Relaxed crystal structures

SrRuZnH6 (F-43m), relaxed in r2SCAN:
{"group": "F-43m", "cell": {"a": 7.058}, "sites": [["Sr", "4c", 0.25, 0.25, 0.25], ["Zn", "4d", 0.75, 0.75, 0.75], ["Ru", "4a", 0, 0, 0], ["H", "24f", 0.2396, 0, 0]]}

SrRuCdH6 (F-43m), relaxed in r2SCAN:
{"group": "F-43m", "cell": {"a": 7.207}, "sites": [["Sr", "4c", 0.25, 0.25, 0.25], ["Cd", "4d", 0.75, 0.75, 0.75], ["Ru", "4a", 0, 0, 0], ["H", "24f", 0.2353, 0, 0]]}

SrRuPbH6 (F-43m), relaxed in r2SCAN:
{"group": "F-43m", "cell": {"a": 7.545}, "sites": [["Sr", "4c", 0.25, 0.25, 0.25], ["Pb", "4d", 0.75, 0.75, 0.75], ["Ru", "4a", 0, 0, 0], ["H", "24f", 0.2271, 0, 0]]}

SrOsCdH6 (F-43m), relaxed in r2SCAN:
{"group": "F-43m", "cell": {"a": 7.252}, "sites": [["Sr", "4c", 0.25, 0.25, 0.25], ["Cd", "4d", 0.75, 0.75, 0.75], ["Os", "4a", 0, 0, 0], ["H", "24f", 0.2354, 0, 0]]}

SrMnInH6 (F-43m), relaxed in r2SCAN:
{"group": "F-43m", "cell": {"a": 7.028}, "sites": [["Sr", "4c", 0.25, 0.25, 0.25], ["In", "4d", 0.75, 0.75, 0.75], ["Mn", "4a", 0, 0, 0], ["H", "24f", 0.2323, 0, 0]]}

SrRuZnH6 (R3m), relaxed in r2SCAN:
{"group": "R3m", "cell": {"a": 4.766, "c": 14.848}, "sites": [["Sr", "3a", 0, 0, 0], ["Ru", "3a", 0, 0, 0.2135], ["Zn", "3a", 0, 0, 0.5378], ["H", "9b", 0.1602, 0.8398, 0.287], ["H", "9b", 0.1691, 0.8309, 0.8153]]}

SrReCdH7 (Imm2), relaxed in r2SCAN:
{"group": "Imm2", "cell": {"a": 5.522, "b": 5.097, "c": 7.955}, "sites": [["Re", "2a", 0, 0, 0], ["Cd", "2b", 0, 0.5, 0.1529], ["Sr", "2b", 0, 0.5, 0.7355], ["H", "2a", 0, 0, 0.2215], ["H", "8e", 0.237, 0.2277, 0.0142], ["H", "4c", 0.1673, 0, 0.82]]}

Sr(OH)2·H2O (Pmc21), relaxed in r2SCAN:
{"group": "Pmc2_1", "cell": {"a": 3.655, "b": 6.163, "c": 6.642}, "sites": [["Sr", "2a", 0, 0.1303, 0], ["O", "2b", 0.5, 0.9377, 0.2159], ["O", "2b", 0.5, 0.4401, 1.0072], ["O", "2a", 0, 0.2846, 0.3757], ["H", "2b", 0.5, 0.7983, 0.1502], ["H", "2b", 0.5, 0.4687, 0.15], ["H", "4c", 0.2084, 0.3774, 0.4217]]}
